Relaxed crystal structures

LaNbO4 (I41/a), relaxed in PBE0:
{"group": "I4_1/a", "origin": 2, "cell": {"a": 5.393, "c": 11.637}, "sites": [["La", "4b", 0, 0.25, 0.625], ["Nb", "4a", 0, 0.25, 0.125], ["O", "16f", 0.1583, 0.0058, 0.21]]}
